Relaxed point defects in La3Al2O7 (I4/mmm)

Each is one defect in a periodic cell, named by the atoms that it adds and removes. Nearby atoms may have rearranged, and its site needn't be the most stable one. Unless it was free, the lattice is the bulk crystal's, which may come from another functional.

One O vacancy (Al18La27O62), relaxed in r2SCAN:
107
Lattice="11.3327 0 0 -5.6663 -5.6663 10.0739 0 -22.6653 20.1477" pbc="T T T"
O 0 -1.907 1.884
Al 1.89 -1.89 1.902
O 3.786 -1.894 1.881
Al 5.666 -1.881 1.902
O 7.546 -1.894 1.881
Al 9.443 -1.89 1.902
La 3.779 -3.779 3.728
La 7.553 -3.779 3.728
La 0 -3.719 3.753
O 0 -3.861 6.194
O 3.783 -3.783 6.165
O 7.549 -3.783 6.165
La 1.9 -5.666 6.348
La 5.666 -5.666 6.324
La 9.432 -5.666 6.348
Al 3.777 -7.556 8.165
O 5.666 -7.552 8.159
Al 7.556 -7.556 8.165
Al 0 -7.548 8.166
O 1.892 -7.545 8.18
O 9.441 -7.545 8.18
O 0 -5.666 8.217
O 3.78 -5.666 8.159
O 7.552 -5.666 8.159
La 1.893 -9.44 10.057
La 5.666 -9.447 10.08
La 9.44 -9.44 10.057
O 0 -7.581 10.068
O 3.781 -7.551 10.068
O 7.551 -7.551 10.068
O 5.666 -11.333 11.945
O 0 -13.219 11.986
O 3.772 -13.213 11.955
O 7.561 -13.213 11.955
O -1.887 -11.333 11.986
Al 0 -11.333 11.979
O 1.887 -11.333 11.986
Al 3.785 -11.333 11.976
Al 7.547 -11.333 11.976
O -3.772 -9.453 11.955
O 3.772 -9.453 11.955
O 0 -9.446 11.986
La 5.666 -13.28 13.827
La -1.887 -13.22 13.802
La 1.887 -13.22 13.802
O 3.73 -15.063 13.913
O 7.603 -15.063 13.913
O 0 -15.132 13.974
O -3.799 -11.333 13.974
O 0 -11.333 13.968
O 3.799 -11.333 13.974
O -1.883 -13.216 16.239
O 1.883 -13.216 16.239
O 1.805 -16.999 16.267
O 9.528 -16.999 16.267
O 5.666 -13.137 16.267
La 0 -15.099 16.422
La 3.792 -15.125 16.372
La 7.541 -15.125 16.372
O 5.666 -18.893 18.226
Al -1.881 -16.999 18.24
Al 1.881 -16.999 18.24
O 3.773 -16.999 18.226
Al 5.666 -16.999 18.227
O 7.56 -16.999 18.226
O 5.666 -15.105 18.226
O 1.879 -18.891 18.254
O 9.454 -18.891 18.254
O 0 -16.999 18.291
O -1.879 -15.107 18.254
O 1.879 -15.107 18.254
O 1.885 -20.78 20.142
O 5.666 -20.751 20.142
O 9.448 -20.78 20.142
La 3.774 -18.892 20.131
La 7.559 -18.892 20.131
O -1.914 -16.999 20.142
O 1.914 -16.999 20.142
O 5.666 -16.999 20.138
La 0 -22.665 20.18
La 3.78 -22.665 20.154
La 7.552 -22.665 20.154
La 0 -18.885 20.154
O -1.907 -22.665 22.032
O 1.907 -22.665 22.032
O 5.666 -22.665 22.019
O -3.786 -20.771 22.029
O 0 -20.759 22.032
O 3.786 -20.771 22.029
Al 5.666 -20.784 22.05
Al -1.89 -20.775 22.05
Al 1.89 -20.775 22.05
La -3.719 -22.665 23.901
La 3.719 -22.665 23.901
O -1.936 -24.602 23.986
O 1.936 -24.602 23.986
O 5.666 -24.533 24.047
La 0 -22.665 24.007
La -1.874 -24.54 26.446
La 1.874 -24.54 26.446
La 5.666 -24.566 26.496
O -1.892 -26.453 28.327
Al 0 -26.45 28.313
O 1.892 -26.453 28.327
Al -3.777 -26.442 28.313
Al 3.777 -26.442 28.313
O 5.666 -26.446 28.306
